Relaxed structures from a DFT study of SiC (F-43m); in shear on (111) along [-1-12]

They can include metastable forms, forms that only their symmetry keeps from distorting, and reference structures, such as a clean host or a free molecule. Many lattices were held, and may come from another functional.

The crystal (SiC), relaxed in r2SCAN with its shear strain held at 1.4% and its other strains free:
{"group": "Cm", "cell": {"a": 5.343, "b": 3.074, "c": 3.061, "beta": 124.77}, "sites": [["C", "2a", 0.2502, 0, 0.75], ["Si", "2a", 0.4998, 0.5, 0]]}

The crystal (SiC), relaxed in r2SCAN with its shear strain held at 3.5% and its other strains free:
{"group": "Cm", "cell": {"a": 5.354, "b": 3.066, "c": 3.034, "beta": 124.01}, "sites": [["C", "2a", 0.2505, 0, 0.7499], ["Si", "2a", 0.4995, 0.5, 0.0001]]}

The crystal (SiC), relaxed in r2SCAN with its shear strain held at 7% and its other strains free:
{"group": "Cm", "cell": {"a": 5.369, "b": 3.054, "c": 2.99, "beta": 122.66}, "sites": [["C", "2a", 0.2509, 0, 0.7495], ["Si", "2a", 0.4991, 0.5, 0.0005]]}

The crystal (SiC), relaxed in r2SCAN with its shear strain held at 10.5% and its other strains free:
{"group": "Cm", "cell": {"a": 5.376, "b": 3.044, "c": 2.948, "beta": 121.22}, "sites": [["C", "2a", 0.2514, 0, 0.7488], ["Si", "2a", 0.4986, 0.5, 0.0012]]}

The crystal (SiC), relaxed in r2SCAN with its shear strain held at 14% and its other strains free:
{"group": "Cm", "cell": {"a": 5.374, "b": 3.035, "c": 2.91, "beta": 119.65}, "sites": [["C", "2a", 0.252, 0, 0.7478], ["Si", "2a", 0.498, 0.5, 0.0022]]}

The crystal (SiC), relaxed in r2SCAN with its shear strain held at 17.5% and its other strains free:
{"group": "Cm", "cell": {"a": 5.364, "b": 3.028, "c": 2.875, "beta": 117.95}, "sites": [["C", "2a", 0.2527, 0, 0.7466], ["Si", "2a", 0.4973, 0.5, 0.0034]]}

The crystal (SiC), relaxed in r2SCAN with its shear strain held at 21% and its other strains free:
{"group": "Cm", "cell": {"a": 5.346, "b": 3.023, "c": 2.846, "beta": 116.14}, "sites": [["C", "2a", 0.2536, 0, 0.7454], ["Si", "2a", 0.4964, 0.5, 0.0046]]}

The crystal (SiC), relaxed in r2SCAN with its shear strain held at 24.5% and its other strains free:
{"group": "Cm", "cell": {"a": 5.32, "b": 3.02, "c": 2.822, "beta": 114.21}, "sites": [["C", "2a", 0.2547, 0, 0.7442], ["Si", "2a", 0.4953, 0.5, 0.0058]]}

The crystal (SiC), relaxed in r2SCAN with its shear strain held at 28% and its other strains free:
{"group": "Cm", "cell": {"a": 5.291, "b": 3.02, "c": 2.804, "beta": 112.2}, "sites": [["C", "2a", 0.2568, 0, 0.7438], ["Si", "2a", 0.4932, 0.5, 0.0062]]}

The crystal (SiC), relaxed in r2SCAN with its shear strain held at 31.5% and its other strains free:
{"group": "Cm", "cell": {"a": 5.26, "b": 3.021, "c": 2.791, "beta": 110.15}, "sites": [["C", "2a", 0.2599, 0, 0.7457], ["Si", "2a", 0.4901, 0.5, 0.0043]]}

The crystal (SiC), relaxed in r2SCAN with its shear strain held at 35% and its other strains free:
{"group": "Cm", "cell": {"a": 5.265, "b": 3.023, "c": 2.806, "beta": 108.16}, "sites": [["C", "2a", 0.2655, 0, 0.7569], ["Si", "2a", 0.4845, 0.5, 0.9931]]}

The crystal (SiC), relaxed in r2SCAN with its shear strain held at 33.25% and its other strains free:
{"group": "Cm", "cell": {"a": 5.255, "b": 3.021, "c": 2.794, "beta": 109.13}, "sites": [["C", "2a", 0.2622, 0, 0.7495], ["Si", "2a", 0.4878, 0.5, 0.0005]]}

The crystal (SiC), relaxed in r2SCAN with its shear strain held at 32.37% and its other strains free:
{"group": "Cm", "cell": {"a": 5.254, "b": 3.021, "c": 2.793, "beta": 109.61}, "sites": [["C", "2a", 0.2609, 0, 0.7472], ["Si", "2a", 0.4891, 0.5, 0.0028]]}

The crystal (SiC), relaxed in r2SCAN with its shear strain held at 30.36% and its other strains free:
{"group": "Cm", "cell": {"a": 5.269, "b": 3.021, "c": 2.796, "beta": 110.8}, "sites": [["C", "2a", 0.2588, 0, 0.7453], ["Si", "2a", 0.4912, 0.5, 0.0047]]}

The crystal (SiC), relaxed in PBEsol with its shear strain held at 1.4% and its other strains free:
{"group": "Cm", "cell": {"a": 5.349, "b": 3.077, "c": 3.064, "beta": 124.77}, "sites": [["C", "2a", 0.2502, 0, 0.75], ["Si", "2a", 0.4998, 0.5, 0]]}

The crystal (SiC), relaxed in PBEsol with its shear strain held at 3.5% and its other strains free:
{"group": "Cm", "cell": {"a": 5.361, "b": 3.069, "c": 3.037, "beta": 124.01}, "sites": [["C", "2a", 0.2505, 0, 0.7499], ["Si", "2a", 0.4995, 0.5, 0.0001]]}

The crystal (SiC), relaxed in PBEsol with its shear strain held at 7% and its other strains free:
{"group": "Cm", "cell": {"a": 5.377, "b": 3.056, "c": 2.993, "beta": 122.68}, "sites": [["C", "2a", 0.2511, 0, 0.7495], ["Si", "2a", 0.4989, 0.5, 0.0005]]}

The crystal (SiC), relaxed in PBEsol with its shear strain held at 10.5% and its other strains free:
{"group": "Cm", "cell": {"a": 5.383, "b": 3.045, "c": 2.951, "beta": 121.22}, "sites": [["C", "2a", 0.2516, 0, 0.7486], ["Si", "2a", 0.4984, 0.5, 0.0014]]}

The crystal (SiC), relaxed in PBEsol with its shear strain held at 14% and its other strains free:
{"group": "Cm", "cell": {"a": 5.381, "b": 3.035, "c": 2.912, "beta": 119.66}, "sites": [["C", "2a", 0.2522, 0, 0.7475], ["Si", "2a", 0.4978, 0.5, 0.0025]]}

The crystal (SiC), relaxed in PBEsol with its shear strain held at 17.5% and its other strains free:
{"group": "Cm", "cell": {"a": 5.37, "b": 3.028, "c": 2.877, "beta": 117.97}, "sites": [["C", "2a", 0.2529, 0, 0.7461], ["Si", "2a", 0.4971, 0.5, 0.0039]]}

The crystal (SiC), relaxed in PBEsol with its shear strain held at 21% and its other strains free:
{"group": "Cm", "cell": {"a": 5.351, "b": 3.023, "c": 2.847, "beta": 116.16}, "sites": [["C", "2a", 0.2539, 0, 0.7446], ["Si", "2a", 0.4961, 0.5, 0.0054]]}

The crystal (SiC), relaxed in PBEsol with its shear strain held at 24.5% and its other strains free:
{"group": "Cm", "cell": {"a": 5.321, "b": 3.02, "c": 2.819, "beta": 114.23}, "sites": [["C", "2a", 0.2555, 0, 0.7431], ["Si", "2a", 0.4945, 0.5, 0.0069]]}

The crystal (SiC), relaxed in PBEsol with its shear strain held at 28% and its other strains free:
{"group": "Cm", "cell": {"a": 5.285, "b": 3.019, "c": 2.796, "beta": 112.21}, "sites": [["C", "2a", 0.2575, 0, 0.7418], ["Si", "2a", 0.4925, 0.5, 0.0082]]}

The crystal (SiC), relaxed in PBEsol with its shear strain held at 31.5% and its other strains free:
{"group": "Cm", "cell": {"a": 5.256, "b": 3.02, "c": 2.776, "beta": 110.21}, "sites": [["C", "2a", 0.2605, 0, 0.7418], ["Si", "2a", 0.4895, 0.5, 0.0082]]}

The crystal (SiC), relaxed in PBEsol with its shear strain held at 35% and its other strains free:
{"group": "Cm", "cell": {"a": 5.248, "b": 3.022, "c": 2.769, "beta": 108.28}, "sites": [["C", "2a", 0.2646, 0, 0.7471], ["Si", "2a", 0.4854, 0.5, 0.0029]]}

The crystal (SiC), relaxed in PBEsol with its shear strain held at 29.75% and its other strains free:
{"group": "Cm", "cell": {"a": 5.27, "b": 3.02, "c": 2.786, "beta": 111.2}, "sites": [["C", "2a", 0.2589, 0, 0.7419], ["Si", "2a", 0.4911, 0.5, 0.0081]]}

The crystal (SiC), relaxed in RPBE with its shear strain held at 1.4% and its other strains free:
{"group": "Cm", "cell": {"a": 5.396, "b": 3.105, "c": 3.092, "beta": 124.77}, "sites": [["C", "2a", 0.2502, 0, 0.75], ["Si", "2a", 0.4998, 0.5, 0]]}

The crystal (SiC), relaxed in RPBE with its shear strain held at 3.5% and its other strains free:
{"group": "Cm", "cell": {"a": 5.408, "b": 3.097, "c": 3.064, "beta": 124.01}, "sites": [["C", "2a", 0.2505, 0, 0.7499], ["Si", "2a", 0.4995, 0.5, 0.0001]]}

The crystal (SiC), relaxed in RPBE with its shear strain held at 7% and its other strains free:
{"group": "Cm", "cell": {"a": 5.423, "b": 3.085, "c": 3.02, "beta": 122.66}, "sites": [["C", "2a", 0.251, 0, 0.7495], ["Si", "2a", 0.499, 0.5, 0.0005]]}

The crystal (SiC), relaxed in RPBE with its shear strain held at 10.5% and its other strains free:
{"group": "Cm", "cell": {"a": 5.428, "b": 3.075, "c": 2.978, "beta": 121.2}, "sites": [["C", "2a", 0.2515, 0, 0.7488], ["Si", "2a", 0.4985, 0.5, 0.0012]]}

The crystal (SiC), relaxed in RPBE with its shear strain held at 14% and its other strains free:
{"group": "Cm", "cell": {"a": 5.426, "b": 3.066, "c": 2.939, "beta": 119.63}, "sites": [["C", "2a", 0.252, 0, 0.7478], ["Si", "2a", 0.498, 0.5, 0.0022]]}

The crystal (SiC), relaxed in RPBE with its shear strain held at 17.5% and its other strains free:
{"group": "Cm", "cell": {"a": 5.415, "b": 3.059, "c": 2.904, "beta": 117.94}, "sites": [["C", "2a", 0.2528, 0, 0.7466], ["Si", "2a", 0.4972, 0.5, 0.0034]]}

The crystal (SiC), relaxed in RPBE with its shear strain held at 21% and its other strains free:
{"group": "Cm", "cell": {"a": 5.395, "b": 3.054, "c": 2.874, "beta": 116.12}, "sites": [["C", "2a", 0.2537, 0, 0.7452], ["Si", "2a", 0.4963, 0.5, 0.0048]]}

The crystal (SiC), relaxed in RPBE with its shear strain held at 24.5% and its other strains free:
{"group": "Cm", "cell": {"a": 5.368, "b": 3.052, "c": 2.849, "beta": 114.19}, "sites": [["C", "2a", 0.2551, 0, 0.7442], ["Si", "2a", 0.4949, 0.5, 0.0058]]}

The crystal (SiC), relaxed in RPBE with its shear strain held at 28% and its other strains free:
{"group": "Cm", "cell": {"a": 5.333, "b": 3.051, "c": 2.828, "beta": 112.16}, "sites": [["C", "2a", 0.2573, 0, 0.7436], ["Si", "2a", 0.4927, 0.5, 0.0064]]}

The crystal (SiC), relaxed in RPBE with its shear strain held at 31.5% and its other strains free:
{"group": "Cm", "cell": {"a": 5.309, "b": 3.051, "c": 2.814, "beta": 110.16}, "sites": [["C", "2a", 0.2607, 0, 0.7457], ["Si", "2a", 0.4893, 0.5, 0.0043]]}

The crystal (SiC), relaxed in RPBE with its shear strain held at 35% and its other strains free:
{"group": "Cm", "cell": {"a": 5.313, "b": 3.056, "c": 2.824, "beta": 108.2}, "sites": [["C", "2a", 0.2661, 0, 0.7562], ["Si", "2a", 0.4839, 0.5, 0.9938]]}

The crystal (SiC), relaxed in RPBE with its shear strain held at 29.47% and its other strains free:
{"group": "Cm", "cell": {"a": 5.322, "b": 3.052, "c": 2.822, "beta": 111.31}, "sites": [["C", "2a", 0.2586, 0, 0.7445], ["Si", "2a", 0.4914, 0.5, 0.0055]]}
